Relaxed structures: β-Al0.25In0.25Ga1.5O3/β-Al0.25Ga1.75O3 on β-Al0.5Ga1.5O3(−201)

Each layer is strained to the substrate's lattice, and an alloy is one ordered cell. In a superlattice, the layers' middles were held while the interfaces relaxed.

A superlattice of the two layers (Al6Ga39In3O72), relaxed in r2SCAN:
120
Lattice="14.5983 0 0 0 3.007 0 5.8508 0 28.4573" pbc="T T T"
O 5.652 1.504 0.932
O 3.341 0 0.957
O 12.927 0 1.022
O 10.527 1.504 1.012
O 8.119 0 1.223
O 0.871 1.504 1.237
Ga 14.584 0 1.802
Ga 7.256 1.504 1.817
Ga 3.43 0 2.822
Ga 10.661 1.504 2.873
O 2.58 1.504 3.439
O 9.8 0 3.483
O 5.091 0 3.617
O 14.728 0 3.671
O 7.476 1.504 3.68
O 12.323 1.504 3.652
Al 8.393 0 4.694
Ga 12.984 0 4.673
Ga 1.097 1.504 4.706
Ga 5.735 1.504 4.655
O 1.756 0 5.724
O 6.733 0 5.682
O 9.027 1.504 5.66
O 13.954 1.504 5.718
O 11.522 0 5.936
O 4.275 1.504 5.919
Ga 3.405 0 6.509
Ga 10.647 1.504 6.517
Ga 6.844 0 7.542
Ga 14.072 1.504 7.581
O 5.98 1.504 8.133
O 13.21 0 8.18
O 8.504 0 8.318
O 15.739 1.504 8.342
O 3.54 0 8.365
O 10.884 1.504 8.376
Al 11.781 0 9.371
Ga 16.39 0 9.373
Ga 4.509 1.504 9.369
Ga 9.148 1.504 9.359
O 12.41 1.504 10.33
O 5.15 0 10.431
O 10.122 0 10.38
O 2.78 1.504 10.359
O 14.939 0 10.647
O 7.665 1.504 10.594
Ga 6.812 0 11.216
Ga 14.024 1.504 11.165
Ga 10.176 0 12.247
Ga 3.079 1.504 12.183
O 16.843 0 12.782
O 9.317 1.504 12.845
O 4.699 1.504 13.018
O 14.098 1.504 13.016
O 7.046 0 13.064
O 11.79 0 13.08
Ga 5.307 0 14.065
In 15.21 0 14.092
Al 7.938 1.504 14.069
Ga 12.4 1.504 14.129
O 6.291 1.504 15.049
O 8.535 0 15.068
O 13.325 0 15.192
O 3.853 0 15.341
O 15.895 1.504 15.34
O 10.961 1.504 15.383
Ga 10.123 0 15.994
Ga 17.589 1.504 15.953
Ga 6.504 1.504 16.892
Ga 13.547 0 17.044
O 5.657 0 17.491
O 12.704 1.504 17.653
O 10.426 0 17.84
O 8.112 1.504 17.753
O 17.564 1.504 17.796
O 15.171 0 17.881
Ga 8.701 0 18.835
Al 11.318 1.504 18.841
In 4.056 0 18.877
Ga 15.804 1.504 18.899
O 9.671 1.504 19.823
O 11.916 0 19.859
O 16.745 0 19.956
O 7.251 0 20.1
O 4.724 1.504 20.127
O 14.372 1.504 20.178
Ga 6.415 1.504 20.745
Ga 13.52 0 20.77
Ga 9.908 1.504 21.665
Ga 16.949 0 21.813
O 9.056 0 22.27
O 16.116 1.504 22.443
O 11.507 1.504 22.55
O 13.83 0 22.629
O 6.379 1.504 22.587
O 18.574 0 22.67
Ga 12.111 0 23.62
In 7.483 0 23.685
Al 14.728 1.504 23.66
Ga 19.208 1.504 23.684
O 15.337 0 24.636
O 5.574 0 24.743
O 13.066 1.504 24.671
O 10.654 0 24.883
O 8.16 1.504 24.943
O 17.795 1.504 24.988
Ga 16.926 0 25.55
Ga 9.856 1.504 25.577
Ga 5.831 0 26.593
Ga 13.137 1.504 26.55
O 12.259 0 27.165
O 19.589 1.504 27.21
O 7.489 0 27.409
O 17.14 0 27.417
O 9.961 1.504 27.43
O 14.778 1.504 27.367
Al 10.865 0 28.432
Ga 15.421 0 28.422
Ga 8.169 1.504 28.398
Ga 18.116 1.504 28.449
